Relaxed crystal structures

KPtBi2 (R3m), relaxed in r2SCAN:
{"group": "R3m", "cell": {"a": 4.319, "c": 23.353}, "sites": [["K", "3a", 0, 0, 0], ["Pt", "3a", 0, 0, 0.1681], ["Bi", "3a", 0, 0, 0.5551], ["Bi", "3a", 0, 0, 0.7807]]}
